Relaxed point defects in KTlTiO3 (Pbcm)

Each is one defect in a periodic cell, named by the atoms that it adds and removes. Nearby atoms may have rearranged, and its site needn't be the most stable one. Unless it was free, the lattice is the bulk crystal's, which may come from another functional.

Ti in place of one Tl atom (K16O48Ti17Tl15, charge +3), loosely relaxed in r2SCAN:
96
Lattice="10.2013 -7.0528 0 -10.2013 -7.0528 0 0 -7.0528 -10.9633" pbc="T T T"
O 3.496 -12.371 -10.962
O 1.121 -19.343 -10.911
O -1.044 -15.395 -10.861
O -6.668 -11.728 -10.911
O -1.324 -8.97 -10.945
O 1.245 -13.766 -10.844
Tl -1.127 -18.403 -9.576
Ti 2.171 -18.44 -9.596
O 1.533 -16.565 -9.595
Ti -2.638 -15.201 -9.598
K 4.035 -15.107 -9.61
Ti 0.431 -15.045 -9.594
K -5.927 -14.48 -9.596
O -3.28 -13.582 -9.595
O 7.658 -13.469 -9.605
Ti 2.172 -12.454 -9.596
Tl -1.156 -11.259 -9.604
K 5.739 -11.297 -9.607
K -4.367 -11.124 -9.589
O 1.299 -10.922 -9.595
Ti -2.608 -8.199 -9.602
Tl 0.83 -7.547 -9.574
O -1.045 -15.394 -8.333
O 1.243 -13.765 -8.348
O -9.086 -12.283 -8.277
O -6.672 -11.732 -8.28
O -1.33 -8.977 -8.257
O -3.629 -16.046 -8.219
O 3.498 -12.378 -8.232
O -3.85 -8.65 -8.225
O 2.84 -7.444 -7.255
Tl 0.789 -9.772 -7.105
K -4.213 -13.402 -6.91
K 6.055 -13.328 -6.906
Ti -7.628 -12.777 -6.942
Ti -2.382 -16.345 -6.784
Tl -0.848 -13.184 -6.754
O -3.017 -11.027 -6.775
Ti -2.643 -9.324 -6.836
Tl -0.863 -6.19 -6.766
Tl 1.094 -16.669 -6.654
Ti 2.686 -13.235 -6.715
O 7.951 -11.043 -6.668
K 4.182 -9.889 -6.726
K -5.712 -9.977 -6.557
O 3.061 -14.925 -6.524
O -1.124 -15.55 -5.544
O 1.386 -12.604 -5.507
O 3.937 -12.457 -5.484
O -6.333 -12.39 -5.541
O -1.255 -8.872 -5.476
O 6.546 -8.797 -5.493
O -3.764 -8.559 -5.46
O 1.344 -5.343 -5.497
Tl 0.962 -7.9 -4.348
O 2.8 -10.129 -4.208
Ti -2.441 -8.103 -4.157
K 4.312 -7.787 -4.181
O -2.403 -6.343 -4.211
Ti 2.693 -11.871 -4.124
K -4.066 -11.277 -4.106
Tl -0.723 -11.283 -4.085
K 6.147 -11.289 -4.131
Ti 7.754 -8.099 -4.081
Ti 2.69 -4.821 -4.106
Tl -0.707 -4.216 -4.125
O -2.441 -13.394 -4.04
O -7.407 -10.132 -4.018
K -5.892 -7.788 -4.048
Tl 0.962 -14.946 -3.882
O 8.951 -8.85 -2.759
O 6.437 -8.57 -2.779
O 1.351 -12.392 -2.73
O 3.873 -12.389 -2.69
O -3.655 -8.781 -2.743
O -1.119 -8.511 -2.693
O 1.388 -5.561 -2.722
O 3.934 -5.402 -2.746
K 4.495 -9.981 -1.675
O 3.079 -7.872 -1.691
O -2.27 -11.039 -1.574
Tl 1.101 -9.613 -1.569
K -6.013 -9.887 -1.505
Ti -2.385 -9.288 -1.451
Ti 2.691 -6.185 -1.511
Tl -0.845 -6.139 -1.48
O -2.99 -3.977 -1.473
Tl -0.857 -13.235 -1.428
Ti 7.567 -9.322 -1.405
Ti 2.579 -12.776 -1.286
K -4.212 -6.343 -1.312
K 6.06 -6.28 -1.345
Tl 0.804 -2.693 -1.109
O -7.354 -7.443 -0.977
O -3.631 -8.986 -0.016
O 6.355 -8.66 -0.013

Ti in place of one Tl atom (K16O48Ti17Tl15, charge +2, atomic moments summing to 0.5 μB), loosely relaxed in r2SCAN:
96
Lattice="10.2013 -7.0528 0 -10.2013 -7.0528 0 0 -7.0528 -10.9633" pbc="T T T"
O 1.183 -19.395 -10.921
O -1.026 -15.406 -10.861
O -6.627 -11.707 -10.909
O -1.397 -8.912 -10.934
O 1.253 -13.759 -10.846
Ti 2.187 -18.467 -9.604
Tl -1.112 -18.436 -9.569
O 1.531 -16.582 -9.602
Ti -2.612 -15.199 -9.595
Ti 0.445 -15.058 -9.596
K 4.002 -15.101 -9.602
K -5.862 -14.446 -9.615
O -3.212 -13.561 -9.594
O 7.561 -13.414 -9.615
Ti 2.19 -12.44 -9.603
Tl -1.101 -11.271 -9.589
K 5.731 -11.276 -9.601
K -4.329 -11.105 -9.593
O 1.366 -10.88 -9.619
Ti -2.677 -8.147 -9.603
Tl 0.909 -7.82 -9.498
O 1.242 -13.753 -8.354
O -1.019 -15.417 -8.336
O -9.012 -12.361 -8.286
O -6.632 -11.662 -8.282
O -1.4 -8.887 -8.266
O -3.618 -16.027 -8.223
O 3.496 -12.375 -8.228
O -3.912 -8.61 -8.222
O 3.141 -7.357 -7.208
Tl 0.617 -9.918 -7.047
K -4.216 -13.417 -6.901
K 6.08 -13.279 -6.883
Ti -7.531 -12.741 -6.942
Ti -2.378 -16.353 -6.785
O -3.063 -11.003 -6.81
K 4.108 -9.872 -6.762
Ti -2.689 -9.298 -6.846
Tl -0.77 -6.275 -6.837
Tl 1.087 -16.685 -6.654
Ti 2.659 -13.242 -6.717
Tl -0.877 -13.139 -6.747
O 7.963 -11.052 -6.707
K -5.724 -9.93 -6.561
O 3.032 -14.926 -6.512
O -1.129 -15.613 -5.517
O 1.377 -12.66 -5.474
O 3.919 -12.439 -5.5
O -6.286 -12.289 -5.51
O -1.304 -8.867 -5.48
O 6.536 -8.827 -5.493
O -3.798 -8.54 -5.455
O 1.393 -5.37 -5.504
Tl 0.956 -7.945 -4.406
O 2.735 -10.115 -4.243
K 4.298 -7.766 -4.218
O -2.454 -6.348 -4.158
Tl -0.726 -4.263 -4.189
O -2.468 -13.404 -4.077
Ti 2.684 -11.864 -4.13
K -4.073 -11.266 -4.127
K 6.128 -11.274 -4.117
Ti -2.471 -8.109 -4.144
Ti 7.734 -8.112 -4.088
Ti 2.686 -4.802 -4.099
Tl -0.738 -11.346 -4.01
O -7.465 -10.108 -3.982
K -5.913 -7.767 -4.017
Tl 0.946 -14.971 -3.865
O 6.405 -8.557 -2.785
O 1.383 -12.427 -2.728
O 3.907 -12.309 -2.719
O 8.907 -8.858 -2.743
O -3.67 -8.818 -2.738
O -1.135 -8.543 -2.705
O 1.386 -5.588 -2.741
O 3.929 -5.385 -2.737
K 4.478 -9.952 -1.669
O 3.059 -7.872 -1.714
Tl 1.09 -9.613 -1.591
O -2.247 -11.044 -1.527
K -6.063 -9.885 -1.48
Ti 2.678 -6.188 -1.516
Tl -0.852 -6.113 -1.496
Ti -2.382 -9.294 -1.442
Ti 7.516 -9.308 -1.393
K 6.087 -6.237 -1.36
O -3.044 -3.963 -1.44
Tl -0.774 -13.322 -1.328
Ti 2.65 -12.763 -1.293
K -4.212 -6.358 -1.33
Tl 0.676 -2.761 -1.141
O -7.119 -7.394 -1.045
O -3.625 -8.966 -0.007
O 6.292 -8.626 -0.019
O 3.509 -5.325 -0.003

Tl in place of one O atom (K16O47Ti16Tl17, charge +1), loosely relaxed in r2SCAN:
96
Lattice="10.2013 -7.0528 0 -10.2013 -7.0528 0 0 -7.0528 -10.9633" pbc="T T T"
O -1.346 -8.788 -10.953
O -4.013 -16.038 -10.904
O -1.502 -15.92 -10.922
O 6.338 -15.865 -10.93
O -6.398 -12.889 -10.855
O 3.937 -12.234 -10.896
Tl 0.87 -7.921 -10.099
Tl -0.84 -18.281 -10.007
Tl 2.083 -16.431 -10.03
Tl -0.861 -11.314 -9.937
Tl 0.109 -14.295 -9.771
Ti -7.429 -12.094 -9.562
Ti 2.619 -11.693 -9.584
K -4.171 -11.275 -9.583
O 2.551 -9.928 -9.602
Ti -2.821 -15.414 -9.519
K 4.493 -14.51 -9.527
K 6.032 -11.362 -9.53
Ti -2.618 -8.28 -9.537
O -3.112 -13.691 -9.439
O 7.473 -13.579 -9.415
K -5.998 -14.981 -9.255
O -8.667 -12.745 -8.327
O -1.433 -15.95 -8.178
O 3.86 -12.295 -8.161
O 1.334 -12.163 -8.195
O -3.859 -8.899 -8.174
O -1.329 -8.866 -8.195
O -3.939 -16.137 -8.128
O -6.228 -12.088 -8.113
Tl -0.804 -6.308 -7.366
Tl 0.928 -9.742 -7.272
Tl 0.689 -16.639 -7.08
Tl -0.841 -13.164 -7
O 2.454 -14.652 -6.883
Ti -2.639 -16.514 -6.767
K -4.174 -13.394 -6.819
Ti -7.433 -12.888 -6.764
Ti 2.599 -12.878 -6.844
Ti -2.612 -9.412 -6.787
K 6.076 -13.407 -6.723
O -2.555 -11.179 -6.686
K -6.043 -9.764 -6.74
O 3.141 -7.539 -6.656
K 4.241 -9.953 -6.605
O 7.574 -11.22 -6.537
O -1.253 -15.924 -5.461
O 1.401 -12.063 -5.526
O -1.382 -8.707 -5.45
O 1.393 -5.428 -5.488
O 3.883 -12.539 -5.418
O -6.293 -12.145 -5.375
O -3.901 -8.841 -5.437
O 6.407 -8.73 -5.422
Tl 0.924 -7.829 -4.594
Tl -0.886 -4.382 -4.56
Tl -0.79 -11.244 -4.365
Tl 0.839 -14.839 -4.245
Ti 2.701 -11.754 -4.108
Ti 7.675 -8.228 -4.061
K 4.286 -7.675 -4.054
O -2.474 -13.517 -3.954
K -4.117 -11.335 -4.032
K 6.016 -11.304 -4
O 3.099 -10.052 -4.041
Ti -2.687 -8.244 -4.049
K -6.06 -7.853 -4.024
Ti 2.603 -4.758 -4.015
O -7.839 -10.051 -3.872
O -2.756 -6.487 -3.917
O 1.331 -12.105 -2.762
O 1.45 -5.717 -2.761
O 3.85 -12.499 -2.651
O -3.952 -8.903 -2.697
O 8.919 -8.884 -2.722
O -1.429 -8.816 -2.68
O 6.4 -8.771 -2.717
O 3.898 -5.212 -2.652
Tl 0.839 -9.545 -1.864
Tl -0.906 -6.221 -1.828
Tl -0.886 -13.303 -1.705
Tl 0.75 -2.936 -1.734
K 4.341 -9.955 -1.523
O -8.098 -7.569 -1.518
Ti 2.494 -12.892 -1.419
O -2.612 -11.24 -1.277
K -6.196 -9.763 -1.271
Ti -2.728 -9.474 -1.318
Ti 7.58 -9.391 -1.326
K 6.011 -6.357 -1.322
Ti 2.743 -5.944 -1.269
O -2.753 -4.098 -1.256
K -4.18 -6.442 -1.226
O 3.062 -7.679 -1.053
O 1.497 -11.807 -0.065
O 1.432 -5.287 -0.011

Tl in place of one O atom (K16O47Ti16Tl17, charge -1), loosely relaxed in r2SCAN:
96
Lattice="10.2013 -7.0528 0 -10.2013 -7.0528 0 0 -7.0528 -10.9633" pbc="T T T"
O 6.307 -16.055 -10.908
O -1.447 -15.792 -10.946
O -3.961 -15.723 -10.855
O -6.138 -12.496 -10.882
O 3.803 -12.458 -10.913
O 1.289 -12.328 -10.949
O -1.424 -8.598 -10.92
Tl 0.929 -15.421 -10.133
Tl 0.74 -7.677 -10.126
Tl -0.784 -11.269 -9.964
Tl -1.707 -18.408 -9.841
K 4.269 -14.789 -9.606
O 7.022 -13.54 -9.564
Ti -2.636 -15.27 -9.498
Ti 2.568 -11.899 -9.511
K 5.527 -11.073 -9.502
Ti -2.769 -8.2 -9.546
O 3.22 -17.102 -9.356
K -6.079 -14.89 -9.428
O -2.57 -13.505 -9.379
Ti -7.113 -11.782 -9.409
K -4.002 -11.301 -9.386
O 2.85 -10.169 -9.382
O -8.547 -12.404 -8.312
O 3.809 -12.599 -8.18
O -1.46 -8.556 -8.153
O -3.89 -15.903 -8.12
O -1.348 -15.818 -8.132
O 1.306 -12.353 -8.125
O -3.945 -8.884 -8.15
O -6.014 -12.431 -8.036
Tl 0.86 -9.572 -7.517
Tl -0.69 -6.113 -7.357
Tl -0.855 -13.337 -7.284
Tl 0.785 -16.852 -7.191
K 6.078 -13.359 -6.894
Ti -2.646 -16.452 -6.756
Ti 2.576 -13.032 -6.78
Ti -7.418 -12.917 -6.761
Ti -2.661 -9.28 -6.774
O 2.391 -14.793 -6.665
K 4.115 -9.938 -6.676
K -6.035 -9.811 -6.737
K -4.045 -13.397 -6.588
O 7.631 -11.164 -6.579
O -2.576 -11.046 -6.649
O 2.804 -7.621 -6.64
O 3.94 -12.55 -5.477
O 1.425 -5.234 -5.53
O -1.423 -15.738 -5.42
O -6.25 -12.287 -5.368
O 1.445 -12.322 -5.37
O 6.26 -8.928 -5.41
O -3.91 -8.708 -5.404
O -1.402 -8.612 -5.447
Tl -0.702 -11.164 -4.702
Tl 0.824 -7.739 -4.722
Tl 0.749 -14.844 -4.445
Tl -0.864 -4.321 -4.42
Ti 2.815 -11.872 -4.059
K 6.03 -11.357 -4.148
K -4.136 -11.23 -3.952
O 3.101 -10.152 -4.04
Ti 7.44 -8.309 -4.012
Ti -2.663 -8.154 -4.01
K -6.059 -7.874 -4.046
K 4.215 -7.75 -3.99
Ti 2.639 -4.721 -4.036
O -3.133 -13.652 -3.908
O -7.552 -10.023 -3.905
O -2.538 -6.394 -3.853
O 4.139 -12.559 -2.748
O 6.313 -9.104 -2.659
O -1.499 -8.944 -2.719
O 8.806 -8.705 -2.667
O 1.329 -5.34 -2.746
O 3.851 -5.33 -2.654
O 1.611 -12.359 -2.575
O -3.971 -8.689 -2.647
Tl -0.931 -13.12 -2.159
Tl 0.9 -9.59 -2.248
Tl 0.894 -2.685 -1.78
Tl -0.746 -6.347 -1.651
Ti -7.227 -6.041 -1.386
K -5.981 -9.975 -1.278
K 4.155 -9.941 -1.28
Ti 7.632 -9.431 -1.284
Ti -2.782 -9.336 -1.28
O -7.387 -7.782 -1.276
O 2.621 -7.688 -1.287
K 5.979 -6.419 -1.256
Ti 2.585 -5.916 -1.321
O -3.051 -11.087 -1.162
K -3.948 -6.248 -1.241
O -2.266 -4.127 -1.141
Tl 0.8 -11.729 -0.118

Tl in place of one O atom (K16O47Ti16Tl17, charge -3), loosely relaxed in r2SCAN:
96
Lattice="10.2013 -7.0528 0 -10.2013 -7.0528 0 0 -7.0528 -10.9633" pbc="T T T"
O 1.346 -20.064 -10.959
Tl -0.683 -18.137 -9.606
Tl 2.149 -16.624 -9.608
Ti -2.729 -15.31 -9.599
K -5.924 -14.813 -9.591
K 4.543 -14.558 -9.614
Tl 0.333 -14.385 -9.592
O -3.027 -13.57 -9.599
O 7.18 -13.629 -9.606
Ti -7.724 -12.215 -9.603
Ti 2.733 -11.733 -9.601
Tl -0.988 -11.623 -9.594
K -4.366 -11.262 -9.596
K 6.039 -11.274 -9.598
O 3.088 -10.024 -9.6
Ti -2.663 -8.283 -9.603
Tl 0.871 -8.202 -9.605
O -3.956 -15.928 -8.219
O -1.449 -15.915 -8.234
O -8.852 -13.014 -8.244
O 3.929 -12.456 -8.208
O -6.386 -12.416 -8.232
O 1.439 -12.071 -8.181
O -3.881 -8.963 -8.235
O -1.368 -8.653 -8.176
Tl -0.825 -6.292 -6.995
Tl 0.777 -16.756 -6.926
K -4.174 -13.413 -6.871
O -2.618 -11.195 -6.884
K 4.24 -9.966 -6.86
Ti -2.628 -9.426 -6.852
Ti -2.708 -16.405 -6.826
K 6.071 -13.394 -6.812
Ti -7.499 -13.085 -6.792
Ti 2.641 -12.854 -6.818
K -6.052 -9.856 -6.778
Tl 0.849 -9.775 -6.758
O 7.471 -11.106 -6.689
O 2.513 -14.599 -6.61
Tl -0.821 -13.089 -6.575
O 2.965 -7.751 -6.619
O -1.473 -15.568 -5.552
O -6.233 -12.33 -5.505
O 3.925 -12.33 -5.475
O 1.401 -12.099 -5.483
O -3.91 -8.868 -5.535
O 6.239 -8.818 -5.45
O 1.442 -5.386 -5.49
O -1.379 -8.834 -5.441
Tl -0.7 -4.207 -4.474
Tl 0.857 -14.992 -4.249
O -7.387 -9.979 -4.229
O -2.913 -6.459 -4.223
Ti 2.714 -4.674 -4.162
Ti 2.717 -11.729 -4.076
K -4.144 -11.236 -4.127
K 6.057 -11.241 -4.111
Ti -2.706 -8.189 -4.137
Ti 7.496 -8.189 -4.103
K -5.99 -7.714 -4.133
K 4.216 -7.707 -4.102
O -2.924 -13.512 -4.024
O 2.841 -9.984 -4.01
Tl 0.852 -7.939 -3.997
Tl -0.697 -11.246 -3.761
O -3.963 -8.812 -2.786
O 8.825 -8.827 -2.799
O 3.925 -5.26 -2.764
O 1.4 -5.063 -2.756
O 1.443 -12.424 -2.743
O 3.971 -12.345 -2.733
O 6.295 -8.872 -2.704
O -1.474 -8.519 -2.688
O -2.729 -11.103 -1.55
O -7.264 -7.758 -1.628
O 2.545 -7.547 -1.624
Tl -0.815 -6.038 -1.641
K 4.154 -9.861 -1.463
Tl 0.848 -2.72 -1.489
Ti 2.698 -13.089 -1.448
K -5.961 -9.958 -1.371
Ti 7.579 -9.428 -1.391
Ti -2.707 -9.35 -1.41
K -4.17 -6.359 -1.363
K 6.071 -6.336 -1.432
Ti 2.648 -5.8 -1.42
O -2.608 -4.144 -1.365
Tl 0.785 -9.694 -1.315
Tl -0.826 -13.345 -1.248
O 1.441 -5.031 -0.053
O -1.366 -1.597 -0.066
O 6.325 -8.972 -0.005
O -3.956 -8.873 -0.017
O -1.449 -8.857 -0.004
O -6.385 -5.374 -0.007
O 3.935 -5.389 -0.033

Tl in place of one O atom (K16O47Ti16Tl17, charge -2, atomic moments summing to 0.5 μB), loosely relaxed in r2SCAN:
96
Lattice="10.2013 -7.0528 0 -10.2013 -7.0528 0 0 -7.0528 -10.9633" pbc="T T T"
Tl -0.753 -18.114 -9.644
Tl 2.073 -16.611 -9.573
Ti -2.718 -15.315 -9.611
K -5.924 -14.815 -9.599
K 4.484 -14.597 -9.624
Tl 0.301 -14.322 -9.567
O -2.992 -13.575 -9.603
O 7.198 -13.612 -9.615
Ti -7.711 -12.237 -9.609
Ti 2.716 -11.739 -9.596
Tl -0.994 -11.536 -9.566
K -4.334 -11.28 -9.588
K 6.003 -11.273 -9.602
O 3.082 -10.037 -9.594
Ti -2.665 -8.271 -9.608
Tl 0.868 -8.19 -9.622
O -1.409 -15.936 -8.259
O -3.921 -15.937 -8.225
O -8.865 -12.955 -8.241
O 3.905 -12.477 -8.211
O -6.38 -12.44 -8.238
O 1.416 -12.076 -8.178
O -3.885 -8.952 -8.241
O -1.369 -8.664 -8.192
Tl -0.817 -6.288 -7.017
K -4.171 -13.416 -6.874
O -2.602 -11.188 -6.887
K 4.235 -9.955 -6.866
Ti -2.622 -9.416 -6.859
Tl 0.806 -16.712 -6.791
Ti -2.662 -16.432 -6.841
K 6.064 -13.395 -6.826
Ti -7.524 -13.066 -6.79
Ti 2.622 -12.859 -6.814
K -6.049 -9.848 -6.761
Tl 0.852 -9.772 -6.779
O 7.514 -11.135 -6.72
O 2.488 -14.605 -6.585
Tl -0.832 -13.1 -6.553
O 2.918 -7.735 -6.616
O -1.404 -15.668 -5.543
O -6.268 -12.309 -5.503
O 3.908 -12.316 -5.48
O 1.38 -12.097 -5.479
O -3.892 -8.848 -5.532
O -1.359 -8.82 -5.456
O 6.288 -8.823 -5.47
O 1.399 -5.373 -5.486
Tl -0.788 -4.281 -4.385
O -7.465 -9.975 -4.216
O -2.817 -6.427 -4.231
Ti 2.666 -4.675 -4.156
Tl 0.877 -14.889 -4.124
O -2.854 -13.525 -4.063
Ti 2.706 -11.713 -4.083
K -4.142 -11.248 -4.13
K 6.038 -11.243 -4.124
Ti -2.674 -8.171 -4.148
Ti 7.539 -8.207 -4.114
K -5.992 -7.72 -4.146
K 4.239 -7.699 -4.118
O 2.835 -9.969 -4.009
Tl 0.879 -7.921 -4.038
Tl -0.712 -11.212 -3.783
O 1.426 -12.444 -2.757
O -3.942 -8.791 -2.796
O 8.859 -8.805 -2.784
O 3.893 -5.268 -2.765
O 1.358 -5.111 -2.751
O 3.956 -12.327 -2.739
O 6.326 -8.874 -2.725
O -1.451 -8.544 -2.706
O -2.722 -11.11 -1.552
O -7.273 -7.748 -1.648
O 2.536 -7.576 -1.566
Tl -0.808 -6.121 -1.553
Ti 2.689 -13.082 -1.459
K 4.155 -9.855 -1.471
Tl 0.85 -2.775 -1.486
K -5.97 -9.963 -1.372
Tl 0.797 -9.7 -1.372
Ti -2.698 -9.353 -1.425
Ti 7.597 -9.424 -1.392
K -4.161 -6.344 -1.364
K 6.065 -6.341 -1.44
Ti 2.633 -5.819 -1.411
O -2.55 -4.141 -1.376
Tl -0.823 -13.354 -1.253
O 1.422 -5.036 -0.05
O -1.359 -1.598 -0.059
O 1.354 -13.029 0
O 6.328 -8.973 -0.012
O -3.94 -8.873 -0.024
O -1.433 -8.86 -0.019
O 3.916 -5.4 -0.029
O -6.384 -5.348 -0.013

Tl in place of one K atom (K15O48Ti16Tl17, charge +2), loosely relaxed in r2SCAN:
96
Lattice="10.2013 -7.0528 0 -10.2013 -7.0528 0 0 -7.0528 -10.9633" pbc="T T T"
O 1.169 -19.274 -10.951
O 6.369 -15.656 -10.961
O 3.638 -12.121 -10.955
O -1.254 -15.465 -10.929
O 1.378 -13.344 -10.88
O -6.534 -12.061 -10.913
O -1.32 -8.998 -10.935
Tl 4.121 -14.961 -9.845
Tl 0.801 -7.835 -9.83
Tl -0.969 -18.373 -9.745
Tl -0.895 -11.186 -9.666
Ti 2.343 -18.596 -9.572
O 1.996 -16.763 -9.564
Ti -2.771 -15.284 -9.589
Tl 0.54 -15.002 -9.591
K -6.03 -14.61 -9.564
O -3.374 -13.652 -9.581
O 7.839 -13.484 -9.554
K -4.243 -11.183 -9.597
Ti -2.555 -8.201 -9.584
Ti 2.355 -12.156 -9.543
K 5.888 -11.403 -9.538
O 1.578 -10.559 -9.502
O -1.262 -15.488 -8.254
O 1.288 -13.322 -8.269
O -6.506 -11.978 -8.26
O -1.303 -9.026 -8.261
O -3.759 -16.121 -8.193
O -8.979 -12.32 -8.236
O -3.808 -8.634 -8.217
O 3.616 -12.246 -8.137
K -4.31 -13.418 -6.951
Tl 0.892 -9.686 -7.007
O 2.908 -7.51 -7.041
Tl -0.815 -6.282 -7.043
Ti -7.584 -12.829 -6.888
Ti -2.437 -16.387 -6.799
K 6.062 -13.335 -6.79
Tl -0.944 -13.176 -6.844
O -2.967 -11.089 -6.827
K -5.87 -9.814 -6.816
Ti -2.643 -9.369 -6.835
Tl 0.948 -16.848 -6.732
Ti 2.604 -13.129 -6.695
O 7.925 -11.091 -6.672
K 4.239 -9.897 -6.684
O 2.737 -14.846 -6.346
O -1.163 -15.648 -5.511
O 1.369 -12.343 -5.503
O -6.352 -12.237 -5.504
O -1.315 -8.857 -5.479
O 6.504 -8.786 -5.481
O -3.841 -8.705 -5.464
O 1.327 -5.4 -5.469
O 3.921 -12.447 -5.435
Tl 0.913 -7.871 -4.277
Tl -0.871 -4.402 -4.314
Tl 0.921 -14.827 -4.151
K -4.13 -11.285 -4.23
O -2.65 -6.414 -4.158
Ti 2.709 -11.806 -4.086
Tl -0.786 -11.305 -4.144
O 2.963 -10.074 -4.071
Ti -2.546 -8.171 -4.139
Ti 7.72 -8.167 -4.075
K 4.297 -7.715 -4.123
Ti 2.619 -4.77 -4.08
O -2.478 -13.456 -3.962
K 6.042 -11.259 -4.042
K -5.956 -7.833 -4.043
O -7.747 -10.07 -3.939
O 8.911 -8.97 -2.76
O 6.408 -8.653 -2.76
O 3.851 -12.494 -2.686
O 1.339 -12.188 -2.696
O -3.707 -8.909 -2.739
O -1.185 -8.55 -2.717
O 1.43 -5.654 -2.737
O 3.928 -5.213 -2.737
K 4.427 -10.024 -1.577
Tl 0.824 -2.818 -1.594
Tl -0.785 -13.334 -1.52
Tl 1.026 -9.757 -1.536
O 3.361 -7.691 -1.453
Tl -0.84 -6.149 -1.485
O -2.101 -11.08 -1.425
K -5.999 -9.834 -1.431
Ti 7.552 -9.36 -1.384
Ti -2.4 -9.336 -1.414
K 6.094 -6.242 -1.444
Ti 2.762 -6.056 -1.416
O -3.045 -4.006 -1.365
Ti 2.559 -12.852 -1.296
K -4.216 -6.387 -1.294
O -7.6 -7.563 -1.078
O -3.74 -9.075 -0.026

Tl in place of one K atom (K15O48Ti16Tl17, charge +1, atomic moments summing to 0.9 μB), loosely relaxed in r2SCAN:
96
Lattice="10.2013 -7.0528 0 -10.2013 -7.0528 0 0 -7.0528 -10.9633" pbc="T T T"
O -3.801 -16.13 -10.96
O -1.347 -15.459 -10.958
O 3.725 -12.018 -10.957
O 6.355 -15.636 -10.943
O 1.395 -13.042 -10.925
O -6.422 -12.387 -10.931
O -1.337 -8.978 -10.927
Tl 0.81 -7.834 -9.877
Tl -0.881 -18.368 -9.763
Tl 4.18 -14.858 -9.787
Tl 0.743 -14.972 -9.656
Tl -0.812 -11.168 -9.655
O 2.677 -16.943 -9.603
Ti -2.762 -15.288 -9.565
Ti 2.415 -12.001 -9.551
Ti -7.629 -11.682 -9.582
K -4.224 -11.201 -9.601
Ti -2.546 -8.182 -9.569
K -6.005 -14.767 -9.49
O -3.311 -13.639 -9.531
O 7.85 -13.469 -9.535
K 5.95 -11.412 -9.508
O 1.725 -10.354 -9.501
O 1.289 -13.041 -8.262
O -3.848 -16.118 -8.188
O -1.355 -15.573 -8.197
O -8.884 -12.253 -8.221
O -6.371 -12.253 -8.236
O -1.301 -8.973 -8.246
O -3.81 -8.664 -8.215
O 3.681 -12.175 -8.136
Tl -0.792 -6.29 -7.098
Tl -0.916 -13.26 -6.953
Tl 0.909 -9.659 -6.99
O 2.782 -7.603 -6.959
Tl 0.866 -16.841 -6.885
K -4.27 -13.423 -6.912
Ti -7.585 -12.897 -6.865
K -5.945 -9.838 -6.939
Ti -2.523 -16.414 -6.809
K 6.049 -13.336 -6.77
O -2.881 -11.117 -6.819
Ti -2.641 -9.382 -6.827
Ti 2.595 -13.054 -6.745
O 7.828 -11.127 -6.701
K 4.234 -9.9 -6.635
O 2.681 -14.795 -6.448
O -1.218 -15.751 -5.482
O 1.377 -12.285 -5.499
O -6.372 -12.25 -5.494
O -3.874 -8.763 -5.475
O -1.349 -8.791 -5.477
O 6.447 -8.774 -5.457
O 1.308 -5.403 -5.472
O 3.905 -12.437 -5.431
Tl -0.921 -4.412 -4.361
Tl -0.794 -11.33 -4.25
Tl 0.884 -14.854 -4.238
K -4.151 -11.284 -4.247
Tl 0.874 -7.864 -4.211
Ti 2.701 -11.791 -4.08
Ti -2.605 -8.173 -4.119
Ti 7.681 -8.197 -4.066
K -5.985 -7.849 -4.114
K 4.259 -7.701 -4.069
O -2.783 -6.424 -4.146
Ti 2.582 -4.742 -4.089
K 5.973 -11.236 -3.979
O 3.002 -10.068 -4.032
O -7.839 -10.038 -3.979
O -2.49 -13.48 -3.945
O 1.443 -5.649 -2.76
O 3.828 -12.561 -2.702
O 1.321 -12.168 -2.701
O 8.868 -8.99 -2.741
O -3.755 -8.944 -2.735
O 6.369 -8.67 -2.73
O -1.25 -8.527 -2.711
O 3.919 -5.112 -2.744
Tl -0.786 -13.354 -1.568
Tl 0.798 -2.851 -1.646
Tl 0.904 -9.861 -1.498
Tl -0.83 -6.161 -1.454
O -2.052 -11.066 -1.35
K 4.319 -10.025 -1.445
K -6.024 -9.772 -1.435
Ti 7.515 -9.373 -1.357
Ti -2.45 -9.33 -1.375
O 3.396 -7.584 -1.385
K 6.075 -6.221 -1.437
Ti 2.778 -5.95 -1.391
Ti 2.543 -12.935 -1.325
K -4.21 -6.412 -1.284
O -3.092 -4.015 -1.312
O -7.813 -7.651 -1.195
O 1.266 -12.15 -0.015
